Relaxed crystal structures

KIr4Zn2P2 (P4/mmm), relaxed in r2SCAN:
{"group": "P4/mmm", "cell": {"a": 3.99, "c": 9.739}, "sites": [["K", "1a", 0, 0, 0], ["Zn", "1b", 0, 0, 0.5], ["Zn", "1d", 0.5, 0.5, 0.5], ["Ir", "4i", 0, 0.5, 0.3153], ["P", "2h", 0.5, 0.5, 0.1987]]}

KIr4ZnP4 (I-4m2), relaxed in r2SCAN:
{"group": "I-4m2", "cell": {"a": 3.934, "c": 24.071}, "sites": [["K", "2a", 0, 0, 0], ["Zn", "2c", 0, 0.5, 0.25], ["Ir", "4f", 0, 0.5, 0.135], ["Ir", "4f", 0, 0.5, 0.864], ["P", "4e", 0, 0, 0.1897], ["P", "4e", 0, 0, 0.417]]}

KZnIr2O6 (P-31m), relaxed in r2SCAN:
{"group": "P-31m", "cell": {"a": 5.321, "c": 6.311}, "sites": [["Zn", "1a", 0, 0, 0], ["K", "1b", 0, 0, 0.5], ["Ir", "2c", "1/3", "2/3", 0], ["O", "6k", 0.3478, 0, 0.1561]]}

K2Ir3ZnP4 (C222), no spin, relaxed in r2SCAN:
{"group": "C222", "cell": {"a": 5.551, "b": 13.18, "c": 5.555}, "sites": [["Zn", "2a", 0, 0, 0], ["Ir", "2b", 0.5, 0, 0], ["Ir", "2c", 0.5, 0, 0.5], ["Ir", "2d", 0, 0, 0.5], ["P", "8l", 0.2585, 0.1004, 0.2586], ["K", "4k", 0.25, 0.25, 0.7511]]}

KMgIr4ZnP2 (P4/mmm), relaxed in r2SCAN:
{"group": "P4/mmm", "cell": {"a": 4.029, "c": 9.759}, "sites": [["K", "1a", 0, 0, 0], ["Zn", "1b", 0, 0, 0.5], ["Mg", "1d", 0.5, 0.5, 0.5], ["Ir", "4i", 0, 0.5, 0.3109], ["P", "2h", 0.5, 0.5, 0.2004]]}

KIr4ZnGaAs2 (P4/mmm), relaxed in r2SCAN:
{"group": "P4/mmm", "cell": {"a": 4.059, "c": 9.823}, "sites": [["K", "1a", 0, 0, 0], ["Ga", "1b", 0, 0, 0.5], ["Zn", "1d", 0.5, 0.5, 0.5], ["Ir", "4i", 0, 0.5, 0.3292], ["As", "2h", 0.5, 0.5, 0.1903]]}

KMgIr4ZnAs2 (P4/mmm), no spin, relaxed in r2SCAN:
{"group": "P4/mmm", "cell": {"a": 4.062, "c": 9.981}, "sites": [["K", "1a", 0, 0, 0], ["Zn", "1b", 0, 0, 0.5], ["Mg", "1d", 0.5, 0.5, 0.5], ["Ir", "4i", 0, 0.5, 0.3208], ["As", "2h", 0.5, 0.5, 0.1902]]}

KIr4ZnGaP2 (P4/mmm), no spin, relaxed in r2SCAN:
{"group": "P4/mmm", "cell": {"a": 4.006, "c": 9.752}, "sites": [["K", "1a", 0, 0, 0], ["Ga", "1b", 0, 0, 0.5], ["Zn", "1d", 0.5, 0.5, 0.5], ["Ir", "4i", 0, 0.5, 0.3178], ["P", "2h", 0.5, 0.5, 0.2009]]}
